Relaxed crystal structures

SiC (R3m), relaxed in PBE:
{"group": "R3m", "cell": {"a": 3.096, "c": 60.728}, "sites": [["Si", "3a", 0, 0, 0], ["Si", "3a", 0, 0, 0.0834], ["Si", "3a", 0, 0, 0.2083], ["Si", "3a", 0, 0, 0.2917], ["Si", "3a", 0, 0, 0.4584], ["Si", "3a", 0, 0, 0.5833], ["Si", "3a", 0, 0, 0.7084], ["Si", "3a", 0, 0, 0.8333], ["C", "3a", 0, 0, 0.0312], ["C", "3a", 0, 0, 0.1146], ["C", "3a", 0, 0, 0.2396], ["C", "3a", 0, 0, 0.3229], ["C", "3a", 0, 0, 0.4896], ["C", "3a", 0, 0, 0.6147], ["C", "3a", 0, 0, 0.7397], ["C", "3a", 0, 0, 0.8646]]}

SiC (P63mc), relaxed in PBE:
{"group": "P6_3mc", "cell": {"a": 3.092, "c": 5.074}, "sites": [["Si", "2b", "1/3", "2/3", 0], ["C", "2b", "1/3", "2/3", 0.3758]]}

SiC (P63mc), relaxed in PBE:
{"group": "P6_3mc", "cell": {"a": 3.094, "c": 10.129}, "sites": [["Si", "2a", 0, 0, 0], ["C", "2a", 0, 0, 0.1874], ["Si", "2b", "1/3", "2/3", 0.2501], ["C", "2b", "1/3", "2/3", 0.4381]]}

SiC (R3m), relaxed in PBE:
{"group": "R3m", "cell": {"a": 3.093, "c": 22.806}, "sites": [["Si", "3a", 0, 0, 0], ["Si", "3a", 0, 0, 0.2223], ["Si", "3a", 0, 0, 0.7777], ["C", "3a", 0, 0, 0.0833], ["C", "3a", 0, 0, 0.3058], ["C", "3a", 0, 0, 0.8613]]}

Si2C2O (R-3m), relaxed in PBE:
{"group": "R-3m", "cell": {"a": 3.103, "c": 18.511}, "sites": [["O", "3a", 0, 0, 0], ["Si", "6c", 0, 0, 0.0885], ["C", "6c", 0, 0, 0.4559]]}

SiC (Pbam), relaxed in PBE:
{"group": "Pbam", "cell": {"a": 10.745, "b": 5.149, "c": 3.096}, "sites": [["Si", "4g", 0.0881, 0.8227, 0], ["C", "4g", 0.0882, 0.1964, 0], ["Si", "4h", 0.1662, 0.3231, 0.5], ["C", "4h", 0.1669, 0.694, 0.5]]}

SiC (Cmc21), relaxed in PBE:
{"group": "Cmc2_1", "cell": {"a": 3.095, "b": 26.852, "c": 5.132}, "sites": [["Si", "4a", 0, 0.0336, 0.323], ["C", "4a", 0, 0.0332, 0.6942], ["Si", "4a", 0, 0.5648, 0.8223], ["C", "4a", 0, 0.5649, 0.1968], ["Si", "4a", 0, 0.6354, 0.1764], ["C", "4a", 0, 0.6353, 0.8023], ["Si", "4a", 0, 0.1668, 0.6765], ["C", "4a", 0, 0.167, 0.3051], ["Si", "4a", 0, 0.2336, 0.1775], ["C", "4a", 0, 0.2334, 0.8027]]}

SiC (P42/mnm), relaxed in PBE:
{"group": "P4_2/mnm", "cell": {"a": 5.323, "c": 3.093}, "sites": [["Si", "4f", 0.1756, 0.1756, 0], ["C", "4g", 0.1846, 0.8154, 0]]}

SiC (Pmn21), relaxed in PBE:
{"group": "Pmn2_1", "cell": {"a": 3.096, "b": 10.736, "c": 5.156}, "sites": [["Si", "2a", 0, 0.0367, 0.823], ["C", "2a", 0, 0.0371, 0.1925], ["Si", "2a", 0, 0.214, 0.1731], ["C", "2a", 0, 0.2135, 0.8009], ["Si", "2a", 0, 0.7081, 0.1747], ["C", "2a", 0, 0.7078, 0.8036], ["Si", "2a", 0, 0.541, 0.6754], ["C", "2a", 0, 0.5413, 0.3009]]}

SiC (R3m), relaxed in PBE:
{"group": "R3m", "cell": {"a": 3.093, "c": 53.251}, "sites": [["Si", "3a", 0, 0, 0], ["Si", "3a", 0, 0, 0.0953], ["Si", "3a", 0, 0, 0.1906], ["Si", "3a", 0, 0, 0.2858], ["Si", "3a", 0, 0, 0.381], ["Si", "3a", 0, 0, 0.4763], ["Si", "3a", 0, 0, 0.5716], ["C", "3a", 0, 0, 0.0358], ["C", "3a", 0, 0, 0.1311], ["C", "3a", 0, 0, 0.2264], ["C", "3a", 0, 0, 0.3215], ["C", "3a", 0, 0, 0.4168], ["C", "3a", 0, 0, 0.5121], ["C", "3a", 0, 0, 0.6074]]}

SiC (P63mc), relaxed in PBE:
{"group": "P6_3mc", "cell": {"a": 3.093, "c": 20.278}, "sites": [["Si", "2a", 0, 0, 0.125], ["Si", "2a", 0, 0, 0.375], ["Si", "2b", "1/3", "2/3", 0.2499], ["Si", "2b", "1/3", "2/3", 0.5001], ["C", "2a", 0, 0, 0.2187], ["C", "2a", 0, 0, 0.469], ["C", "2b", "1/3", "2/3", 0.3439], ["C", "2b", "1/3", "2/3", 0.5941]]}

SiC (R3m), relaxed in PBE:
{"group": "R3m", "cell": {"a": 3.093, "c": 38.03}, "sites": [["Si", "3a", 0, 0, 0], ["Si", "3a", 0, 0, 0.1334], ["Si", "3a", 0, 0, 0.2667], ["Si", "3a", 0, 0, 0.4], ["Si", "3a", 0, 0, 0.5335], ["C", "3a", 0, 0, 0.0501], ["C", "3a", 0, 0, 0.1835], ["C", "3a", 0, 0, 0.3167], ["C", "3a", 0, 0, 0.4502], ["C", "3a", 0, 0, 0.5836]]}

SiC (Imm2), relaxed in PBE:
{"group": "Imm2", "cell": {"a": 3.11, "b": 10.907, "c": 11.358}, "sites": [["Si", "2a", 0, 0, 0.046], ["Si", "2a", 0, 0, 0.2724], ["Si", "2a", 0, 0, 0.6285], ["C", "2b", 0, 0.5, 0.4577], ["C", "2b", 0, 0.5, 0.219], ["C", "2b", 0, 0.5, 0.8661], ["C", "4d", 0, 0.1273, 0.1582], ["Si", "4d", 0, 0.3788, 0.3386], ["Si", "4d", 0, 0.2785, 0.6695], ["C", "4d", 0, 0.2186, 0.831], ["C", "4d", 0, 0.1539, 0.5464], ["Si", "4d", 0, 0.3473, 0.9497]]}

SiC (R3m), relaxed in PBE:
{"group": "R3m", "cell": {"a": 3.092, "c": 68.473}, "sites": [["Si", "3a", 0, 0, 0], ["Si", "3a", 0, 0, 0.0741], ["Si", "3a", 0, 0, 0.1482], ["Si", "3a", 0, 0, 0.2223], ["Si", "3a", 0, 0, 0.2963], ["Si", "3a", 0, 0, 0.3704], ["Si", "3a", 0, 0, 0.4445], ["Si", "3a", 0, 0, 0.5186], ["Si", "3a", 0, 0, 0.5927], ["C", "3a", 0, 0, 0.0278], ["C", "3a", 0, 0, 0.1019], ["C", "3a", 0, 0, 0.176], ["C", "3a", 0, 0, 0.2501], ["C", "3a", 0, 0, 0.3241], ["C", "3a", 0, 0, 0.3982], ["C", "3a", 0, 0, 0.4723], ["C", "3a", 0, 0, 0.5464], ["C", "3a", 0, 0, 0.6205]]}
